BaPt3B2 (P6/mmm)

This crystal was modelled from BaRh3B2 (P6/mmm; itself a constructed crystal) by replacing Rh by Pt.

How was it computed?
Our DFT code relaxed the cell in r2SCAN, with our DFT code's soft PAW datasets, plane waves to 500 eV, Gaussian smearing of 0.1 eV. A copy was also relaxed with PBEsol (our DFT code).

Computing times, on virtual CPUs of a shared AMD EPYC server
Method | k-points | One run
r2SCAN (our DFT code) | 7×7×12 | 48 s on 1 CPU
PBEsol (our DFT code) | 7×7×12 | 33 s on 1 CPU
TM (VASP) | 7×7×12 | not given
r2SCAN+SOC (our DFT code) | 7×7×12 | 82 s on 1 CPU
HSE06 (our DFT code) | 6×6×10 | 75 s on 4 CPUs
One run is the wall time to compute the 6-atom cell from scratch, at fixed geometry with those k-points, plus any analysis of its bands, orbitals and charges, which differs between methods.

A machine-learned potential finds that this structure, once disturbed, distorts and gains at least 70 meV per atom. The plasma energy is the unscreened one, from the bands' slopes on the Fermi surface, which was sampled on a fine grid of its own, and not on the k-mesh. It is not the plasmon's energy, which is shifted by transitions between bands. Among metals that have been measured, Drude fits to optical data mostly come within 10% of such values for simple and noble metals. They are up to about 40% lower for transition metals and their compounds, and lower still for strongly correlated ones. The mean over directions is a root mean square, and can be far from the value in any one direction: here the values in the basal plane and along c differ by a factor of up to 1.8. Spin-orbit coupling can matter with Pt: in tests on metals with 5d elements, it lowered the plasma energy by 5% typically and 17% at most. The product ρλ of resistivity and mean free path follows from the Fermi surface alone, which was sampled on a fine grid of its own, and not on the k-mesh. It assumes one mean free path λ for all electrons, and gives neither ρ nor λ by itself. The smaller it is, the less resistivity a thin film's or wire's surfaces add. As a guide to real films it is rough: among metals that have been measured, fits to resistivity against thickness match it for some, and are larger for most, at times tenfold. The mean over directions is a harmonic one, and can be far from the value in any one direction: here the values in the basal plane and along c differ by a factor of up to 2.3. Spin-orbit coupling can matter with Pt: in tests on W and Pt, it raised ρλ by 10 to 25%.

Where are the atoms?
The crystal is hexagonal (P6/mmm). Its primitive cell in extended XYZ format, in Å:
6
Lattice="5.683 0 0 -2.8415 4.9216 0 0 0 3.2467" pbc="T T T"
B 0 3.281 0
B 2.842 1.641 0
Pt 2.841 0 1.623
Pt 1.421 2.461 1.623
Pt -1.421 2.461 1.623
Ba 0 0 0

What does the calculation predict?
Method | Formation energy (eV/atom) | Volume per atom (Å³) | Drude plasma energy (mean over directions), in eV | Resistivity times mean free path, ρλ (mean over directions), in 10⁻¹⁶ Ω m²
r2SCAN | −0.426 | 15.13 | 4.91 | 14.5
PBEsol | −0.419 | 14.77 | 4.88 | 14.8

It has no band gap in r2SCAN, and the states at the Fermi level are mainly Pt d and B p. It has none in HSE06 either.

What is known of its stability?
At 0 K, PBEsol finds it unstable, with imaginary vibration at the zone centre (down to 58i cm⁻¹).